Relaxed structures: Pt(001) on LiYF4(112) (scheelite structure)

The metal film is strained to fit the substrate, and the learned potential PET-MAD placed it. DFT then relaxed the substrate's upper half and the film's two nearest planes, with the rest of the film rigid.

The substrate's slab alone (48 F, 12 Li and 12 Y atoms), relaxed in r2SCAN+rVV10:
72
Lattice="0 6.4623 0 -14.5226 0 0 0 0 27.2478" pbc="T T F"
F -8.459 0.809 5.5
F -1.198 0.809 5.5
F -10.982 5.167 5.834
F -3.721 5.167 5.834
F -12.896 1.029 5.938
F -5.635 1.029 5.938
F -14.367 4.51 6.214
F -7.106 4.51 6.214
Li -12.624 5.692 6.499
Li -5.363 5.692 6.499
Y -14.495 2.245 6.705
Y -7.234 2.245 6.705
Li -10.995 2.269 6.659
Li -3.734 2.269 6.659
F -9.295 3.228 6.669
F -2.033 3.228 6.669
Y -9.093 5.529 6.69
Y -1.832 5.529 6.69
F -12.498 2.961 7.533
F -5.236 2.961 7.533
F -10.359 0.779 7.56
F -3.098 0.779 7.56
F -7.612 0.409 7.892
F -0.351 0.409 7.892
F -12.287 5.452 8.483
F -5.026 5.452 8.483
F -7.491 3.07 8.804
F -0.229 3.07 8.804
F -9.491 5.169 8.842
F -2.23 5.169 8.842
F -10.683 2.619 9.544
F -3.422 2.619 9.544
Y -10.892 0.343 9.683
Li -7.261 0.343 9.683
Y -3.631 0.343 9.683
Li 0 0.343 9.683
Y -12.707 3.574 9.684
Li -9.077 3.574 9.684
Y -5.446 3.574 9.684
Li -1.815 3.574 9.684
F -12.917 1.305 9.803
F -5.654 1.308 9.79
F -14.113 5.206 10.531
F -6.838 5.217 10.526
F -8.85 0.841 10.566
F -1.593 0.839 10.567
F -11.313 4.934 10.886
F -4.04 4.925 10.885
F -8.709 3.507 11.467
F -1.471 3.488 11.475
F -11.113 0.977 11.835
F -3.862 0.952 11.832
F -13.25 3.121 11.805
F -5.977 3.136 11.803
F -14.348 0.666 12.699
F -7.044 0.691 12.71
Li -12.674 1.552 12.664
Y -9.101 1.683 12.661
Li -5.352 1.653 12.724
Y -1.873 1.658 12.662
Y 0.001 4.822 12.677
Y -7.24 4.852 12.675
Li -10.954 4.715 12.858
Li -3.706 4.701 12.853
F -2.006 5.841 13.144
F -9.241 5.865 13.146
F -10.655 2.934 13.435
F -3.463 2.886 13.428
F -12.619 5.245 13.493
F -5.345 5.227 13.518
F -7.853 3.107 13.868
F -0.63 3.088 13.871

The substrate's slab alone (48 F, 12 Li and 12 Y atoms), relaxed in r2SCAN+rVV10:
72
Lattice="0 6.4623 0 -14.5226 0 0 0 0 27.2478" pbc="T T F"
F -8.459 0.809 5.5
F -1.198 0.809 5.5
F -10.982 5.167 5.834
F -3.721 5.167 5.834
F -12.896 1.029 5.938
F -5.635 1.029 5.938
F -14.367 4.51 6.214
F -7.106 4.51 6.214
Li -12.624 5.692 6.499
Li -5.363 5.692 6.499
Y -14.495 2.245 6.705
Y -7.234 2.245 6.705
Li -10.995 2.269 6.659
Li -3.734 2.269 6.659
F -9.295 3.228 6.669
F -2.033 3.228 6.669
Y -9.093 5.529 6.69
Y -1.832 5.529 6.69
F -12.498 2.961 7.533
F -5.236 2.961 7.533
F -10.359 0.779 7.56
F -3.098 0.779 7.56
F -7.612 0.409 7.892
F -0.351 0.409 7.892
F -12.287 5.452 8.483
F -5.026 5.452 8.483
F -7.491 3.07 8.804
F -0.229 3.07 8.804
F -9.491 5.169 8.842
F -2.23 5.169 8.842
F -10.683 2.619 9.544
F -3.422 2.619 9.544
Y -10.892 0.343 9.683
Li -7.261 0.343 9.683
Y -3.631 0.343 9.683
Li 0 0.343 9.683
Y -12.707 3.574 9.684
Li -9.077 3.574 9.684
Y -5.446 3.574 9.684
Li -1.815 3.574 9.684
F -12.916 1.298 9.823
F -5.655 1.298 9.823
F -14.112 5.208 10.524
F -6.85 5.208 10.524
F -8.849 0.845 10.564
F -1.588 0.845 10.564
F -11.314 4.926 10.885
F -4.053 4.926 10.885
F -8.731 3.505 11.475
F -1.47 3.505 11.475
F -11.105 0.954 11.833
F -3.844 0.954 11.833
F -13.244 3.136 11.805
F -5.983 3.136 11.805
F -14.309 0.686 12.699
F -7.048 0.686 12.699
Li -12.607 1.647 12.708
Li -5.346 1.647 12.708
Y -9.108 1.669 12.662
Y -1.847 1.669 12.662
Y -14.512 4.847 12.675
Y -7.251 4.847 12.675
Li -10.983 4.684 12.865
Li -3.722 4.684 12.865
F -9.238 5.865 13.152
F -1.977 5.865 13.152
F -10.711 2.882 13.43
F -3.449 2.882 13.43
F -12.625 5.206 13.534
F -5.363 5.206 13.534
F -7.884 3.106 13.866
F -0.623 3.106 13.866

The strained film alone (48 Pt atoms), relaxed in r2SCAN+rVV10:
48
Lattice="0 6.4623 0 -14.5226 0 0 0 0 27.2478" pbc="T T F"
Pt -8.355 0.421 16.208
Pt -14.407 0.96 16.208
Pt -5.935 1.498 16.208
Pt -11.986 2.037 16.208
Pt -3.515 2.575 16.208
Pt -9.566 3.114 16.208
Pt -1.094 3.652 16.208
Pt -7.145 4.191 16.208
Pt -13.196 4.729 16.208
Pt -4.725 5.268 16.208
Pt -10.776 5.806 16.208
Pt -2.304 6.345 16.208
Pt -12.591 0.153 18.08
Pt -4.12 0.692 18.08
Pt -10.171 1.23 18.08
Pt -1.699 1.769 18.08
Pt -7.75 2.307 18.08
Pt -13.801 2.846 18.08
Pt -5.33 3.384 18.08
Pt -11.381 3.923 18.08
Pt -2.909 4.461 18.08
Pt -8.96 5 18.08
Pt -0.489 5.538 18.08
Pt -6.54 6.077 18.08
Pt -8.354 0.425 19.975
Pt -14.405 0.963 19.975
Pt -5.934 1.502 19.975
Pt -11.985 2.04 19.975
Pt -3.513 2.579 19.975
Pt -9.564 3.117 19.975
Pt -1.093 3.656 19.975
Pt -7.144 4.194 19.975
Pt -13.195 4.733 19.975
Pt -4.723 5.272 19.975
Pt -10.775 5.81 19.975
Pt -2.303 6.349 19.975
Pt -12.59 0.156 21.938
Pt -4.118 0.694 21.938
Pt -10.169 1.233 21.938
Pt -1.698 1.771 21.938
Pt -7.749 2.31 21.938
Pt -13.8 2.848 21.938
Pt -5.329 3.387 21.938
Pt -11.38 3.925 21.938
Pt -2.908 4.464 21.938
Pt -8.959 5.002 21.938
Pt -0.488 5.541 21.938
Pt -6.539 6.079 21.938
